Relaxed point defects in N25Hf35Al12 (C2/m)

Each is one defect in a periodic cell, named by the atoms that it adds and removes. Nearby atoms may have rearranged, and its site needn't be the most stable one. Unless it was free, the lattice is the bulk crystal's, which may come from another functional.

One Al vacancy (Al35Hf105N75), relaxed in r2SCAN:
215
Lattice="0 9.5471 0 -13.819 -4.7736 -0.0001 -17.4986 -14.3207 22.3971" pbc="T T T"
N -11.056 -3.183 0.035
N -8.308 -1.592 0.02
N -11.058 0 0.039
N -0.01 0 0.003
N -8.308 1.592 0.02
N -11.056 3.183 0.035
N -0.008 3.184 0.006
N -8.301 4.774 0.019
N -0.008 6.364 0.006
Hf -4.623 -1.591 1.347
Hf -1.862 0 1.34
Hf -4.623 1.591 1.347
Hf -1.853 3.178 1.336
Hf -1.853 6.369 1.336
Hf -12.903 -3.183 1.381
Hf -10.134 -1.591 1.401
Hf -12.908 0 1.39
Hf -7.372 0 1.351
Hf -10.134 1.591 1.401
Hf -12.903 3.183 1.381
Hf -7.361 3.181 1.355
Hf -10.129 4.774 1.397
Hf -4.617 4.774 1.352
Hf -7.361 6.366 1.355
N -11.96 -4.774 2.595
N -14.769 -3.182 2.561
N -9.215 -3.185 2.634
N -11.98 -1.591 2.611
N -6.435 -1.606 2.602
N -14.758 0 2.567
N -9.238 0 2.639
N -3.693 0 2.577
N -11.98 1.591 2.611
N -6.435 1.606 2.602
N -14.769 3.182 2.561
N -9.215 3.185 2.634
N -3.687 3.173 2.571
N -6.417 4.774 2.61
N -3.687 6.375 2.571
Hf -16.597 -6.357 3.93
Hf -13.853 -4.774 3.866
Hf -16.597 -3.19 3.93
Hf -5.492 -3.171 3.947
Hf -13.878 -1.608 3.909
Hf -8.263 -1.589 3.897
Hf -16.578 0 3.907
Hf -5.533 0 3.875
Hf -13.878 1.608 3.909
Hf -8.263 1.589 3.897
Hf -5.492 3.171 3.947
Hf -8.235 4.774 3.912
Hf -11.059 -3.19 4.014
Hf -11.089 0 4.039
Hf -11.059 3.19 4.014
Al -16.662 -7.989 6.242
Al -14.754 -6.157 6.238
Al -12.308 -4.774 6.236
Al -14.754 -3.39 6.238
Al -12.332 -1.793 6.235
Al -16.662 -1.558 6.242
Al -14.405 0 6.235
Al -12.332 1.793 6.235
Al -18.585 -6.171 6.257
Al -9.739 -4.774 6.252
Al -18.585 -3.376 6.257
Al -7.361 -3.109 6.256
Al -9.776 -1.532 6.252
Al -7.32 0 6.258
Al -9.776 1.532 6.252
Al -7.361 3.109 6.256
Al -5.066 4.774 6.262
Hf -11.09 0 8.425
Hf -19.318 -7.939 8.55
Hf -13.879 -7.939 8.543
Hf -11.051 -6.36 8.452
Hf -16.604 -6.348 8.534
Hf -16.604 -3.199 8.534
Hf -11.051 -3.188 8.452
Hf -19.318 -1.608 8.55
Hf -13.879 -1.609 8.543
Hf -19.354 -4.774 8.613
Hf -13.847 -4.774 8.586
Hf -8.224 -4.774 8.573
Hf -8.253 -1.587 8.589
Hf -16.592 0 8.56
Hf -8.253 1.587 8.589
N -20.247 -9.547 9.947
N -17.509 -7.948 9.945
N -14.751 -6.364 9.93
N -9.2 -6.363 9.902
N -17.519 -4.774 9.949
N -11.954 -4.774 9.894
N -14.751 -3.183 9.93
N -9.2 -3.185 9.902
N -17.509 -1.6 9.945
N -11.973 -1.592 9.877
N -14.748 0 9.923
N -9.218 0 9.902
N -11.973 1.592 9.877
N -20.26 -6.374 9.961
N -20.26 -3.173 9.961
Hf -10.131 -4.774 11.147
Hf -10.139 -1.589 11.143
Hf -12.891 0 11.144
Hf -10.139 1.589 11.143
Hf -21.172 -11.139 11.233
Hf -18.43 -9.547 11.215
Hf -21.172 -7.955 11.233
Hf -15.66 -7.953 11.188
Hf -18.429 -6.365 11.218
Hf -12.886 -6.365 11.155
Hf -21.178 -4.774 11.239
Hf -15.663 -4.774 11.182
Hf -18.429 -3.182 11.218
Hf -12.886 -3.182 11.155
Hf -15.66 -1.594 11.188
N -16.571 -9.547 12.447
N -13.806 -7.958 12.425
N -11.064 -6.365 12.425
N -13.807 -4.774 12.429
N -11.064 -3.182 12.425
N -13.806 -1.59 12.425
N -11.068 0 12.422
N -19.346 -11.136 12.503
N -22.106 -9.547 12.487
N -19.346 -7.959 12.503
N -22.112 -6.366 12.486
N -16.571 -6.365 12.45
N -19.351 -4.774 12.506
N -22.112 -3.181 12.486
N -16.571 -3.182 12.45
Hf -23.084 -11.139 13.809
Hf -17.458 -11.138 13.828
Hf -14.725 -9.547 13.836
Hf -23.084 -7.956 13.809
Hf -17.458 -7.957 13.828
Hf -11.998 -7.956 13.816
Hf -14.723 -6.364 13.838
Hf -23.086 -4.774 13.809
Hf -17.456 -4.774 13.83
Hf -11.996 -4.774 13.819
Hf -14.723 -3.183 13.838
Hf -11.998 -1.591 13.816
Hf -20.262 -9.547 13.954
Hf -20.262 -6.365 13.955
Hf -20.262 -3.182 13.955
Al -26.188 -14.321 16.13
Al -23.883 -12.729 16.136
Al -26.19 -11.137 16.131
Al -21.558 -11.138 16.145
Al -23.883 -9.547 16.136
Al -26.19 -7.957 16.131
Al -21.558 -7.957 16.145
Al -23.883 -6.366 16.136
Al -21.559 -4.774 16.144
Al -19.019 -11.137 16.16
Al -16.755 -9.547 16.158
Al -19.019 -7.957 16.16
Al -14.533 -7.956 16.156
Al -16.758 -6.366 16.16
Al -19.02 -4.774 16.161
Al -14.536 -4.774 16.156
Al -16.758 -3.181 16.16
Al -14.533 -1.591 16.156
Hf -20.266 -12.729 18.375
Hf -20.265 -9.547 18.375
Hf -20.266 -6.365 18.375
Hf -23.088 -14.321 18.503
Hf -25.838 -12.73 18.474
Hf -23.087 -11.138 18.503
Hf -17.463 -11.138 18.511
Hf -25.836 -9.547 18.476
Hf -14.746 -9.547 18.492
Hf -23.087 -7.956 18.503
Hf -17.463 -7.956 18.511
Hf -25.838 -6.365 18.474
Hf -14.746 -6.365 18.492
Hf -17.465 -4.774 18.512
Hf -14.746 -3.182 18.492
N -24.905 -14.321 19.813
N -22.105 -12.73 19.764
N -24.907 -11.139 19.81
N -19.361 -11.139 19.8
N -22.103 -9.547 19.763
N -24.907 -7.955 19.81
N -19.361 -7.955 19.8
N -22.105 -6.364 19.764
N -19.361 -4.774 19.8
N -27.639 -15.911 19.854
N -27.639 -12.731 19.854
N -16.57 -12.73 19.851
N -27.64 -9.547 19.853
N -16.57 -9.547 19.851
N -16.57 -6.364 19.851
Hf -21.201 -14.321 21.008
Hf -18.431 -12.729 21.023
Hf -21.202 -11.139 21.009
Hf -23.956 -9.547 21.05
Hf -18.431 -9.547 21.022
Hf -21.202 -7.956 21.009
Hf -18.431 -6.365 21.023
Hf -29.482 -15.912 21.072
Hf -23.959 -15.915 21.051
Hf -26.704 -14.321 21.065
Hf -29.482 -12.729 21.072
Hf -23.959 -12.726 21.051
Hf -26.705 -11.138 21.065
Hf -29.48 -9.547 21.07
Hf -26.705 -7.956 21.065
N -23.029 -14.321 22.385
N -20.277 -12.729 22.371
N -23.023 -11.135 22.39
N -20.274 -9.547 22.371
N -23.023 -7.959 22.39
N -20.277 -6.365 22.371
